Relaxed structures from a DFT study of N on O's site in amorphous In-Ga-Zn oxide (In:Ga:Zn = 10:1:1)

They can include metastable forms and reference structures, such as a clean host or a free molecule. Learned potentials proposed many of the starting structures, and made any amorphous part.

A periodic cell (Ga6In60NO104Zn6, charge -1), relaxed in r2SCAN:
177
Lattice="13.3499 0 0 0 13.3499 0 0 0 13.3499" pbc="T T T"
O 3.619 3.507 0.132
O 7.337 3.628 0.109
O 11.072 8.379 0.051
In 10.386 12.831 0.316
O 9.403 5.847 0.428
N 11.611 11.104 0.433
Zn 0.608 0.508 0.589
In 7.604 1.477 0.609
O 0.404 4.058 0.679
O 6.23 9.759 0.717
In 4.036 1.47 0.922
In 12.195 2.685 1.031
In 2.242 5.031 0.965
O 0.783 9.163 0.962
O 4.007 12.594 1.073
O 1.433 12.209 1.226
In 12.757 7.505 1.355
Zn 13.289 11.015 1.444
O 5.677 5.428 1.451
In 10.457 9.625 1.643
O 4.179 7.927 1.691
O 8.666 10.503 1.726
In 5.692 11.618 1.745
O 7.182 13.131 1.847
O 5.443 2.403 2.23
Ga 9.632 6.194 2.185
O 1.218 6.7 2.193
In 2.345 8.622 2.223
O 13.231 1.315 2.305
In 6.943 4.144 2.363
O 10.171 13.221 2.351
In 7.315 8.999 2.483
O 7.993 2.304 2.622
O 11.002 3.358 2.552
O 11.467 6.214 2.573
O 9.165 7.931 2.571
O 2.868 1.532 2.698
O 3.195 4.944 2.882
O 11.98 8.949 2.962
In 2.808 12.515 2.989
In 4.788 6.445 3.07
In 8.622 12.026 3.148
O 8.63 5.137 3.349
O 2.931 10.357 3.316
O 12.876 11.79 3.33
In 11.859 0.248 3.53
In 6.42 0.993 3.541
O 6.679 10.734 3.477
O 6.492 7.473 3.639
O 4.907 12.758 3.579
In 4.059 3.152 3.669
O 0.674 3.93 3.707
In 9.573 2.698 3.886
In 12.115 4.597 3.86
In 1.232 1.941 3.957
O 5.629 4.624 4.129
In 1.676 5.828 4.124
Zn 11.597 7.45 4.229
O 3.039 7.675 4.152
In 11.887 10.508 4.545
O 9.862 10.89 4.499
In 8.087 6.772 4.821
O 7.66 13.055 4.777
O 10.412 1.019 4.883
Ga 3.324 9.36 4.855
O 2.141 13.296 4.874
O 13.026 6.224 4.96
O 5.361 1.973 5.074
O 13.04 1.175 5.159
In 5.892 11.747 5.203
O 2.781 2.643 5.344
O 10.913 3.762 5.386
O 8.165 2.781 5.495
O 10.121 6.75 5.471
O 7.939 8.681 5.703
O 12.015 8.758 5.771
O 4.766 9.994 5.822
In 6.312 3.667 5.878
Zn 3.841 0.973 5.951
O 2.164 5.463 6.099
O 2.175 9.982 6.16
In 9.01 0.492 6.313
In 9.002 10.421 6.334
In 0.694 12.948 6.329
O 7.438 5.45 6.428
O 12.745 11.323 6.371
O 4.599 12.682 6.565
In 11.888 2.19 6.661
In 9.287 4.078 6.705
Ga 10.781 7.769 6.843
In 0.354 9.414 6.838
In 6.299 8.919 6.922
In 0.267 5.769 6.967
O 7.027 10.948 6.981
In 2.934 3.798 7.081
O 4.734 7.555 7.118
O 9.929 12.072 7.3
In 3.546 11.087 7.41
O 13.136 3.758 7.463
O 5.003 4.244 7.455
O 9.948 2.135 7.559
O 7.549 0.458 7.717
O 1.063 7.621 7.732
O 9.997 9.154 7.74
O 12.805 0.599 7.768
O 3.776 1.886 7.94
In 5.925 6.07 8.006
O 11.889 6.788 7.958
O 1.898 12.32 8.078
O 9.429 5.015 8.47
In 3.025 7.754 8.501
In 11.539 11.591 8.521
O 7.228 8.115 8.708
O 12.988 9.872 8.717
In 6.717 12.212 8.709
O 7.234 3.078 8.789
O 2.189 4.717 8.795
O 2.926 9.797 9.096
In 3.186 0.235 9.218
In 5.215 2.875 9.232
O 4.688 11.882 9.157
In 8.584 1.478 9.26
In 0.514 3.62 9.459
Ga 13.271 0.736 9.562
In 10.856 5.85 9.614
In 9.05 9.203 9.608
O 4.419 6.745 9.666
In 13.1 7.881 9.685
Ga 8.234 4.407 9.78
O 6.783 5.487 9.819
O 1.602 1.533 9.871
In 1.12 10.939 9.9
O 7.822 10.912 9.975
O 12.897 12.357 10.02
O 10.159 0.348 10.129
O 12.397 2.253 10.141
O 12.73 5.355 10.206
O 1.696 7.322 10.343
O 10.567 10.657 10.275
O 7.142 0.281 10.354
O 10.982 7.823 10.454
O 4.417 1.235 10.602
In 6.465 7.426 10.59
In 2.965 5.577 10.711
Zn 9.197 12.177 10.742
O 9.081 3.006 10.77
O 4.414 3.936 10.92
In 4.152 10.578 10.857
O 9.323 5.576 11.094
O 2.537 11.993 11.065
O 5.661 9.211 11.314
O 0.212 9.468 11.256
O 1.49 4.056 11.355
Ga 5.751 0.229 11.519
In 10.9 1.779 11.495
O 8.295 8.547 11.517
In 2.836 2.472 11.623
In 11.685 10.053 11.968
O 5.503 11.836 12.024
In 13.063 4.879 12.238
In 7.218 10.489 12.18
In 9.748 7.276 12.269
O 5.87 6.593 12.376
In 1.564 8.152 12.358
O 3.197 9.447 12.486
O 11.306 3.662 12.643
O 8.77 11.863 12.58
In 9.216 4.072 12.67
O 2.89 6.359 12.775
O 13.279 6.834 12.805
In 5.397 4.621 12.887
O 2.316 0.999 13.002
O 5.772 1.284 13.003
Zn 2.674 12.27 12.995
O 12.177 0.913 13.111
In 4.816 8.231 13.134
O 9.502 1.424 13.157

A periodic cell (Ga6In60NO104Zn6, charge -1), relaxed in HSE06:
177
Lattice="13.3499 0 0 0 13.3499 0 0 0 13.3499" pbc="T T T"
O 11.076 8.399 0.025
O 3.624 3.502 0.127
O 7.347 3.64 0.103
In 10.373 12.818 0.332
O 9.424 5.872 0.401
N 11.617 11.114 0.427
Zn 0.612 0.521 0.606
In 7.604 1.5 0.622
O 0.399 4.046 0.674
O 6.244 9.785 0.725
In 4.044 1.475 0.931
In 12.186 2.689 1.042
In 2.231 5.014 0.964
O 0.795 9.147 0.969
O 4.021 12.592 1.094
O 1.436 12.218 1.247
O 5.68 5.419 1.444
In 12.761 7.509 1.36
Zn 13.292 11.015 1.462
In 10.461 9.638 1.615
O 4.158 7.912 1.662
O 8.692 10.537 1.777
In 5.716 11.645 1.763
O 7.194 13.153 1.87
O 5.449 2.404 2.237
Ga 9.624 6.227 2.161
O 1.209 6.701 2.209
In 2.345 8.608 2.233
O 13.23 1.329 2.312
In 6.948 4.157 2.364
O 10.183 13.219 2.359
O 9.169 7.968 2.502
In 7.334 9.03 2.488
O 7.992 2.328 2.631
O 11.002 3.344 2.574
O 11.46 6.22 2.565
O 2.874 1.552 2.7
O 3.192 4.946 2.871
In 4.797 6.455 3.043
O 11.963 8.963 2.955
In 2.821 12.509 2.995
In 8.639 12.051 3.179
O 8.606 5.195 3.32
O 2.923 10.347 3.321
O 12.842 11.787 3.347
In 11.867 0.257 3.527
O 6.674 10.746 3.482
In 6.425 1.003 3.552
O 6.506 7.482 3.605
O 4.915 12.77 3.592
In 4.06 3.159 3.658
O 0.658 3.929 3.72
In 9.576 2.672 3.897
In 12.104 4.602 3.856
In 1.234 1.945 3.954
O 5.619 4.639 4.109
In 1.673 5.813 4.118
O 3.059 7.672 4.145
Zn 11.598 7.458 4.219
O 9.855 10.907 4.544
In 11.87 10.512 4.562
In 8.068 6.775 4.829
O 7.662 13.066 4.793
O 10.394 0.997 4.874
Ga 3.337 9.356 4.853
O 2.116 13.296 4.851
O 13.021 6.22 4.954
O 13.027 1.188 5.14
O 5.371 2.002 5.065
In 5.897 11.751 5.206
O 2.791 2.646 5.34
O 10.906 3.763 5.383
O 8.159 2.831 5.478
O 10.109 6.806 5.451
O 7.912 8.675 5.72
O 12.036 8.768 5.776
O 4.77 10 5.827
Zn 3.868 0.988 5.948
In 6.31 3.703 5.85
O 2.144 5.44 6.089
O 2.195 9.963 6.169
In 9.058 0.44 6.341
In 8.984 10.4 6.346
In 0.693 12.959 6.322
O 7.417 5.471 6.431
O 12.771 11.317 6.382
O 4.594 12.678 6.548
In 11.909 2.217 6.655
In 9.291 4.037 6.716
Ga 10.796 7.776 6.838
In 0.38 9.401 6.827
In 6.288 8.93 6.938
In 0.262 5.772 6.954
O 7.025 10.952 6.989
In 2.942 3.797 7.074
O 4.733 7.572 7.153
O 9.96 12.026 7.309
O 5.006 4.239 7.443
In 3.545 11.097 7.406
O 9.964 2.11 7.541
O 13.095 3.798 7.484
O 7.604 0.432 7.736
O 12.911 0.701 7.736
O 1.078 7.608 7.721
O 9.994 9.145 7.748
O 3.789 1.887 7.946
In 5.896 6.066 8
O 11.892 6.785 7.951
O 1.916 12.325 8.07
O 9.438 4.983 8.463
In 3.015 7.766 8.522
In 11.541 11.468 8.51
O 7.209 8.164 8.727
O 13.016 9.836 8.707
In 6.713 12.22 8.717
O 7.216 3.069 8.835
O 2.188 4.652 8.8
O 2.927 9.802 9.098
O 4.684 11.884 9.147
In 3.187 0.244 9.21
In 5.199 2.877 9.239
In 8.574 1.479 9.287
Ga 13.276 0.722 9.544
In 0.494 3.599 9.462
In 10.862 5.83 9.597
In 9.012 9.21 9.6
O 4.388 6.726 9.664
In 13.09 7.88 9.686
Ga 8.229 4.414 9.777
O 6.8 5.525 9.784
O 1.607 1.504 9.893
In 1.128 10.93 9.901
O 12.893 12.33 9.935
O 7.83 10.931 9.97
O 10.13 0.369 10.172
O 12.404 2.218 10.164
O 12.702 5.298 10.222
O 7.11 0.29 10.344
O 1.664 7.3 10.335
O 10.576 10.613 10.28
O 11.017 7.78 10.443
O 4.401 1.236 10.609
In 6.449 7.431 10.587
In 2.942 5.552 10.703
Zn 9.223 12.16 10.749
O 9.079 3.021 10.78
O 4.412 3.934 10.921
In 4.15 10.581 10.855
O 9.325 5.587 11.074
O 2.527 11.962 11.084
O 1.477 4.032 11.35
O 5.672 9.226 11.313
O 0.213 9.466 11.254
Ga 5.739 0.237 11.523
In 10.897 1.781 11.519
O 8.299 8.532 11.494
In 2.828 2.465 11.626
In 11.702 10.06 11.981
O 5.498 11.838 12.005
In 13.061 4.869 12.244
In 9.77 7.288 12.238
In 7.212 10.502 12.165
O 5.822 6.603 12.36
In 1.558 8.122 12.353
O 3.2 9.394 12.446
O 8.797 11.799 12.579
O 11.289 3.659 12.663
In 9.211 4.107 12.653
O 2.832 6.311 12.758
O 13.268 6.818 12.823
In 5.381 4.632 12.89
O 2.333 1.003 13.015
O 5.782 1.266 13.022
Zn 2.675 12.287 13.012
O 12.169 0.929 13.132
In 4.838 8.267 13.138
O 9.48 1.367 13.153
